Relaxed surfaces of WSe4Mo (P-6m2)

Miller indices refer to the conventional cell with roughly a = 3.2 Å, c = 12.5 Å. A slab's termination, or an adsorbate's site, needn't be the most stable one. Unless it was free, the lattice is the bulk crystal's, which may come from another functional.

A (0001) slab (1 Mo, 4 Se and 1 W atoms), relaxed in r2SCAN+rVV10 with the first 2 atoms held:
6
Lattice="3.3025 0 0 -1.6512 2.86 0 0 0 24.6237" pbc="T T F"
Se 0 1.907 10.687
Se 1.651 0.953 13.924
Se 0 1.907 7.37
Mo 1.651 0.953 9.028
W 0 1.907 15.589
Se 1.651 0.953 17.253

A (11-28) slab (20 Mo, 80 Se and 20 W atoms), relaxed in r2SCAN+rVV10:
120
Lattice="11.4401 0 0 0 18.6192 0 0 0 26.4114" pbc="T T F"
Se 4.037 0.714 6.861
Se 1.701 9.998 6.859
Se 7.489 9.646 7.238
Se 9.673 0.327 7.251
Se 4.77 6.899 7.308
Se 0.954 16.227 7.309
Se 10.553 7.666 7.475
Se 6.624 16.968 7.493
Mo 3.581 8.955 7.793
W 2.169 18.276 7.808
Se 1.957 5.754 8.463
Se 7.649 5.834 8.461
Se 3.764 15.055 8.484
Se 9.509 15.145 8.46
Mo 1.461 8.125 8.609
Mo 6.618 8.111 8.614
W 4.282 17.422 8.642
W 10.558 17.415 8.64
Se 10.568 9.27 9.166
Se 6.611 18.58 9.195
Se 4.808 4.569 9.719
Se 10.493 4.665 9.66
Mo 9.494 6.962 9.74
Se 0.904 13.881 9.716
Se 6.657 13.969 9.663
Mo 3.85 6.887 9.786
W 1.867 16.2 9.8
W 7.67 16.263 9.765
Se 0.956 0.066 9.867
Se 4.768 9.359 9.857
Mo 0.959 5.826 10.839
Se 1.909 3.472 10.859
Se 7.659 3.463 10.861
Mo 6.686 5.803 10.86
Se 7.643 8.202 10.888
Se 3.801 12.773 10.86
Se 9.495 12.776 10.858
W 4.751 15.128 10.86
W 10.466 15.122 10.862
Se 9.515 17.524 10.91
Se 1.974 8.187 10.968
Se 3.747 17.488 10.999
Se 4.795 2.28 12.027
Se 10.5 2.288 12.028
Mo 3.839 4.611 12.045
Mo 9.569 4.638 12.029
Se 10.503 6.997 12.027
Se 0.919 11.589 12.021
Se 6.656 11.594 12.02
W 1.873 13.924 12.048
W 7.582 13.95 12.031
Se 6.648 16.309 12.05
Se 4.81 6.928 12.1
Se 0.901 16.246 12.117
Se 1.91 1.117 13.222
Se 7.654 1.114 13.207
Mo 0.96 3.452 13.206
Mo 6.702 3.452 13.206
Se 1.91 5.787 13.189
Se 7.654 5.791 13.205
Se 3.8 10.427 13.201
Se 9.499 10.419 13.198
W 4.754 12.762 13.206
W 10.452 12.762 13.206
Se 3.8 15.096 13.211
Se 9.499 15.104 13.213
Se 0.901 9.277 14.295
Se 4.81 18.596 14.312
Mo 3.839 2.293 14.366
Mo 9.569 2.266 14.383
Se 4.795 4.625 14.384
Se 10.5 4.616 14.383
Se 6.648 9.214 14.361
W 1.873 11.599 14.363
W 7.582 11.573 14.38
Se 0.919 13.935 14.39
Se 6.656 13.929 14.391
Se 10.503 18.527 14.385
Se 3.747 8.035 15.412
Se 1.974 17.337 15.443
Se 9.515 8 15.501
W 10.466 10.401 15.549
Se 7.643 17.322 15.523
Mo 0.959 1.079 15.572
Mo 6.686 1.102 15.551
Se 1.909 3.432 15.552
Se 7.659 3.441 15.55
W 4.751 10.396 15.552
Se 9.495 12.748 15.554
Se 3.801 12.751 15.551
Se 0.956 6.838 16.544
Mo 3.85 0.018 16.625
W 1.867 9.323 16.611
W 7.67 9.261 16.646
Se 4.768 16.164 16.554
Se 4.808 2.335 16.692
Se 0.904 11.643 16.696
Se 6.657 11.555 16.748
Mo 9.494 18.561 16.671
Se 10.493 2.239 16.751
Se 6.611 6.944 17.217
Se 10.568 16.253 17.245
W 4.282 8.101 17.769
W 10.558 8.108 17.771
Mo 1.461 17.399 17.803
Mo 6.618 17.412 17.797
Se 1.957 1.151 17.949
Se 3.764 10.469 17.927
Se 7.649 1.07 17.95
Se 9.509 10.378 17.951
W 2.169 7.247 18.603
Mo 3.581 16.569 18.618
Se 6.624 8.556 18.919
Se 10.553 17.858 18.936
Se 4.77 0.006 19.103
Se 0.954 9.296 19.102
Se 9.673 6.577 19.161
Se 7.489 15.878 19.173
Se 4.037 6.191 19.55
Se 1.701 15.525 19.553

A (10-13) slab (10 Mo, 40 Se and 10 W atoms), relaxed in r2SCAN+rVV10 with the first 22 atoms held:
60
Lattice="6.6049 0 0 1.6512 15.6778 0 0 0 26.7085" pbc="T T F"
Se 1.651 12.897 12.157
Se 4.954 12.897 12.157
Mo 1.651 2.882 12.443
Mo 4.954 2.882 12.443
Se 3.302 4.792 12.553
Se 6.605 4.792 12.553
Se 3.302 8.546 12.729
Se 6.605 8.546 12.729
W 1.651 10.46 12.842
W 4.954 10.46 12.842
Se 1.651 0.451 13.132
Se 4.954 0.451 13.132
Se 3.302 11.332 14.551
Se 6.605 11.332 14.551
Mo 3.302 1.317 14.837
Mo 6.605 1.317 14.837
Se 1.651 3.227 14.947
Se 4.954 3.227 14.947
Se 1.651 6.98 15.123
Se 4.954 6.98 15.123
W 3.302 8.895 15.236
W 6.605 8.895 15.236
Se 3.302 7.138 6.189
Se 3.302 14.676 6.53
Se 6.605 6.855 6.7
Se 6.605 11.84 7.828
Mo 1.989 5.963 7.856
Mo 4.615 5.964 7.857
Se 3.302 11.486 7.957
W 1.899 13.518 8.201
W 4.705 13.518 8.202
Se 1.67 3.607 8.255
Se 4.935 3.608 8.255
Se 6.605 14.535 9.591
Mo 6.606 4.492 10.028
Se 3.302 14.538 9.968
Mo 3.302 4.441 10.078
Se 1.675 6.447 10.186
Se 4.93 6.447 10.187
Se 1.624 10.143 10.336
Se 4.98 10.143 10.336
W 3.303 12.055 10.417
W 6.605 12.072 10.423
Se 3.302 2.011 10.734
Se 6.606 2.061 10.71
Se 1.65 14.478 15.478
Se 4.954 14.536 15.577
Se 1.643 9.782 16.96
Se 4.962 9.781 16.96
Mo 3.187 15.454 17.141
Mo 6.72 15.455 17.142
Se 3.302 1.581 17.392
Se 6.605 1.699 17.419
Se 3.302 5.439 17.511
W 1.714 7.364 17.579
W 4.891 7.363 17.579
Se 6.605 6.317 18.948
Se 2.935 14.082 19.018
Se 6.972 14.082 19.02
Se 3.302 8.178 19.317

A (10-13) slab (10 Mo, 40 Se and 10 W atoms), relaxed in r2SCAN+rVV10 with the first 22 atoms held:
60
Lattice="6.6049 0 0 1.6512 15.6778 0 0 0 26.7085" pbc="T T F"
Se 1.651 12.897 12.157
Se 4.954 12.897 12.157
Mo 1.651 2.882 12.443
Mo 4.954 2.882 12.443
Se 3.302 4.792 12.553
Se 6.605 4.792 12.553
Se 3.302 8.546 12.729
Se 6.605 8.546 12.729
W 1.651 10.46 12.842
W 4.954 10.46 12.842
Se 1.651 0.451 13.132
Se 4.954 0.451 13.132
Se 3.302 11.332 14.551
Se 6.605 11.332 14.551
Mo 3.302 1.317 14.837
Mo 6.605 1.317 14.837
Se 1.651 3.227 14.947
Se 4.954 3.227 14.947
Se 1.651 6.98 15.123
Se 4.954 6.98 15.123
W 3.302 8.895 15.236
W 6.605 8.895 15.236
Se 3.301 6.927 6.093
Se 3.302 14.652 6.53
Se 6.604 7.323 7.098
Se 6.605 11.83 7.825
Mo 1.944 5.968 7.87
Mo 4.659 5.968 7.87
Se 3.302 11.47 7.952
W 1.9 13.504 8.206
W 4.704 13.504 8.206
Se 1.657 3.612 8.258
Se 4.948 3.612 8.258
Se 6.605 14.533 9.584
Mo 6.605 4.496 10.034
Se 3.302 14.539 9.966
Mo 3.302 4.448 10.067
Se 1.683 6.448 10.209
Se 4.922 6.447 10.208
Se 1.623 10.139 10.337
Se 4.982 10.138 10.337
W 3.303 12.053 10.414
W 6.605 12.068 10.424
Se 3.302 2.017 10.732
Se 6.606 2.058 10.713
Se 1.65 14.477 15.476
Se 4.954 14.534 15.576
Se 1.641 9.775 16.965
Se 4.964 9.775 16.966
Mo 3.186 15.459 17.137
Mo 6.721 15.459 17.138
Se 3.302 1.585 17.393
Se 6.605 1.704 17.419
Se 3.302 5.444 17.503
W 1.689 7.356 17.578
W 4.915 7.356 17.578
Se 6.605 6.288 18.961
Se 2.943 14.091 19.011
Se 6.964 14.093 19.014
Se 3.302 8.158 19.305

A (10-15) slab (6 Mo, 24 Se and 6 W atoms), relaxed in r2SCAN+rVV10 with the first 18 atoms held:
36
Lattice="3.3025 0 0 1.6512 19.4079 0 0 0 27.1788" pbc="T T F"
Se 3.302 2.127 11.237
Mo 1.651 14.01 11.497
Se 1.651 11.484 11.564
W 1.651 3.954 11.819
Se 1.651 6.485 11.757
Se 3.302 15.833 12.074
Se 1.651 0.019 13.171
Mo 3.302 11.902 13.431
Se 3.302 9.376 13.498
Se 3.302 4.377 13.69
W 3.302 1.847 13.753
Se 1.651 13.726 14.008
Se 1.651 17.32 15.105
Se 1.651 7.269 15.431
Mo 1.651 9.795 15.364
Se 1.651 2.27 15.624
W 3.302 19.148 15.687
Se 3.302 11.619 15.942
Se 3.302 6.343 7.127
Se 1.651 15.815 7.708
W 1.651 7.767 8.292
Se 1.651 4.246 9.302
Se 3.302 13.603 9.619
Mo 3.302 16.13 9.569
W 3.302 6.123 9.832
Se 3.302 8.81 9.818
Se 1.651 17.964 10.04
Se 3.302 15.196 17.176
Mo 3.302 7.661 17.302
Se 3.302 5.111 17.356
Se 3.302 0.165 17.566
W 1.651 17.047 17.612
Se 1.651 9.492 17.869
Mo 1.651 5.644 19.14
Se 3.302 17.322 19.489
Se 3.302 7.368 19.836

A (10-15) slab (6 Mo, 24 Se and 6 W atoms), relaxed in r2SCAN+rVV10 with the first 18 atoms held:
36
Lattice="3.3025 0 0 1.6512 19.4079 0 0 0 27.1788" pbc="T T F"
Se 3.302 2.127 11.237
Mo 1.651 14.01 11.497
Se 1.651 11.484 11.564
W 1.651 3.954 11.819
Se 1.651 6.485 11.757
Se 3.302 15.833 12.074
Se 1.651 0.019 13.171
Mo 3.302 11.902 13.431
Se 3.302 9.376 13.498
Se 3.302 4.377 13.69
W 3.302 1.847 13.753
Se 1.651 13.726 14.008
Se 1.651 17.32 15.105
Se 1.651 7.269 15.431
Mo 1.651 9.795 15.364
Se 1.651 2.27 15.624
W 3.302 19.148 15.687
Se 3.302 11.619 15.942
Se 3.302 6.38 7.068
Se 1.651 15.818 7.708
W 1.651 7.692 8.379
Se 1.651 4.238 9.298
Se 3.302 13.6 9.618
Mo 3.302 16.123 9.573
W 3.302 6.14 9.809
Se 3.302 8.889 9.795
Se 1.651 17.961 10.034
Se 3.302 15.204 17.178
Se 3.302 5.097 17.346
Mo 3.302 7.658 17.306
Se 3.302 0.17 17.566
W 1.651 17.057 17.607
Se 1.651 9.489 17.869
Mo 1.651 5.668 19.115
Se 3.302 17.328 19.485
Se 3.302 7.378 19.851
